Relaxed structures from a DFT study of a free-standing (010) film of 6 cation layers cut from polar orthorhombic (Pca21) ZrO2; polar axis c, with 1 × (O added as a peroxide) on each face per 27 Å² cell

They can include metastable forms, forms that only their symmetry keeps from distorting, and reference structures, such as a clean host or a free molecule. Many lattices were held, and may come from another functional. Learned potentials proposed many of the starting structures, and made any amorphous part.

A film (26 O and 12 Zr atoms), relaxed in r2SCAN+rVV10:
38
Lattice="5.0847 0 0 0 5.2732 0 0 0 29.1" pbc="T T F"
O 0.368 3.026 7.035
O 4.378 4.059 7.01
O 2.375 1.009 7.295
Zr 1.066 4.929 7.981
Zr 3.671 2.329 8.239
O 4.995 0.891 9.082
O 2.441 3.938 9.124
O 4.92 3.524 9.557
O 2.638 1.396 9.883
Zr 3.813 5.072 10.63
Zr 1.331 2.75 10.711
O 0.57 4.668 11.616
O 3.02 3.447 11.719
O 0.474 1.935 12.319
O 3.109 0.725 12.398
Zr 1.267 0.159 13.351
Zr 3.784 2.473 13.382
O 5.083 3.869 14.357
O 2.52 4.065 14.368
O 5.083 1.233 14.743
O 2.52 1.428 14.732
Zr 1.267 2.795 15.749
Zr 3.784 5.109 15.717
O 3.11 3.361 16.702
O 0.474 4.572 16.781
O 3.021 0.81 17.381
O 0.57 2.031 17.484
Zr 1.331 0.113 18.389
Zr 3.813 2.435 18.47
O 2.639 4.032 19.217
O 4.921 0.887 19.542
O 2.442 1.301 19.976
O 4.996 3.528 20.018
Zr 3.673 4.965 20.861
Zr 1.067 2.293 21.118
O 2.377 3.646 21.805
O 0.37 0.389 22.065
O 4.38 1.422 22.09

A film (26 O and 12 Zr atoms), relaxed in r2SCAN+rVV10:
38
Lattice="5.0847 0 0 0 5.2732 0 0 0 29" pbc="T T F"
O 4.379 4.042 7.024
O 0.37 3.009 7.052
O 2.376 0.994 7.31
Zr 1.066 4.914 7.995
Zr 3.672 2.314 8.255
O 4.996 0.876 9.096
O 2.441 3.924 9.138
O 4.92 3.509 9.574
O 2.639 1.383 9.898
Zr 3.813 5.058 10.645
Zr 1.331 2.737 10.726
O 0.569 4.654 11.633
O 3.019 3.436 11.735
O 0.474 1.923 12.332
O 3.108 0.714 12.414
Zr 1.27 0.146 13.367
Zr 3.785 2.463 13.397
O 5.082 3.857 14.372
O 2.525 4.055 14.386
O 5.084 1.22 14.751
O 2.525 1.418 14.753
Zr 3.789 5.104 15.732
Zr 1.263 2.783 15.763
O 3.101 3.359 16.733
O 0.479 4.565 16.791
O 3.03 0.779 17.409
O 0.575 2.02 17.483
Zr 1.35 0.062 18.411
Zr 3.812 2.438 18.476
O 2.599 3.969 19.308
O 4.952 0.904 19.524
O 5.016 3.595 19.946
O 2.483 1.294 19.983
Zr 3.746 5.051 20.882
Zr 1.103 2.372 21.06
O 1.88 4.33 21.914
O 4.953 1.119 21.976
O 2.933 3.28 21.965
